Relaxed surfaces of CsIn2Sb2 (I4/mmm)

Miller indices refer to the conventional cell with roughly a = 5.0 Å, c = 15.1 Å. A slab's termination, or an adsorbate's site, needn't be the most stable one. Unless it was free, the lattice is the bulk crystal's, which may come from another functional.

A (001) slab (4 Cs, 8 In and 8 Sb atoms), relaxed in r2SCAN+rVV10:
20
Lattice="6.9838 0 0 0 6.9838 0 0 0 31.494" pbc="T T F"
Cs 0 0 8.742
Sb 3.492 0 10.318
Sb 0 3.492 10.318
In 1.766 1.766 11.955
In 5.218 1.766 11.955
In 1.766 5.218 11.955
In 5.218 5.218 11.955
Sb 0 0 13.564
Sb 3.492 3.492 13.627
Cs 3.492 0 15.747
Cs 0 3.492 15.747
Sb 0 0 17.867
Sb 3.492 3.492 17.93
In 1.726 1.726 19.539
In 5.258 1.726 19.539
In 1.726 5.258 19.539
In 5.258 5.258 19.539
Sb 3.492 0 21.176
Sb 0 3.492 21.176
Cs 3.492 3.492 22.752

A (001) slab (2 Cs, 4 In and 4 Sb atoms), relaxed in r2SCAN+rVV10 with the first 4 atoms held:
10
Lattice="4.9383 0 0 0 4.9383 0 0 0 29.3578" pbc="T T F"
In 2.469 0 11.968
In 0 2.469 11.968
Sb 0 0 13.611
Cs 2.469 2.469 15.747
Cs 0 0 8.806
Sb 2.469 2.469 10.301
Sb 0 0 17.69
In 2.469 0 19.407
In 0 2.469 19.407
Sb 2.469 2.469 21.033

A (105) slab (12 Cs, 24 In and 24 Sb atoms), relaxed in r2SCAN+rVV10:
60
Lattice="9.8766 0 0 -2.4692 14.475 0 0 0 31.8489" pbc="T T F"
Cs 9.808 0.374 8.382
In 2.487 6.249 8.382
Sb 2.501 3.121 8.646
Sb 7.414 3.349 8.721
In 7.439 6.179 9.347
In 0.13 4.124 10.064
In 4.853 4.09 10.068
Sb 0.062 6.995 10.336
Sb 4.926 6.965 10.329
Cs 2.483 10.108 10.881
Cs 7.414 10.005 10.989
Sb 4.951 13.421 11.143
Sb -0.025 13.339 11.151
In 2.489 1.869 11.252
In 7.402 1.997 11.33
In 2.461 14.279 12.467
In 7.408 14.284 12.555
Sb 0.051 2.734 12.744
Sb 4.9 2.729 12.755
Cs 2.481 5.961 13.388
Cs 7.411 5.961 13.531
Sb 0.019 9.254 13.915
Sb 4.918 9.255 13.887
In -0.008 12.223 13.893
In 4.94 12.227 13.86
Sb 2.48 13.159 15.224
In 7.395 10.147 15.264
In 2.48 10.181 15.291
Sb 7.387 13.125 15.28
Cs 2.463 1.836 15.929
Cs 7.414 1.842 15.92
Sb 0.02 5.029 16.569
Sb 4.927 4.995 16.625
In 0.012 8.007 16.585
In 4.928 7.973 16.558
Sb 7.388 8.899 17.934
In 2.467 5.927 17.988
In 7.416 5.931 17.956
Sb 2.489 8.899 17.962
Cs -0.003 12.192 18.318
Cs 4.926 12.193 18.461
Sb -0.051 0.945 19.105
Sb 4.976 0.949 19.094
In 0 3.87 19.294
In 4.946 3.874 19.382
In 2.474 1.682 20.519
In 7.387 1.81 20.597
Sb 2.456 4.733 20.706
Sb 7.432 4.815 20.698
Cs -0.006 8.148 20.859
Cs 4.924 8.046 20.968
Sb 2.482 11.189 21.52
Sb 7.346 11.159 21.513
In 7.278 14.03 21.785
In 2.555 14.064 21.781
In -0.031 11.975 22.502
Sb 2.463 0.329 23.127
Sb 7.375 0.558 23.203
Cs 0.069 3.304 23.467
In 4.92 11.905 23.467
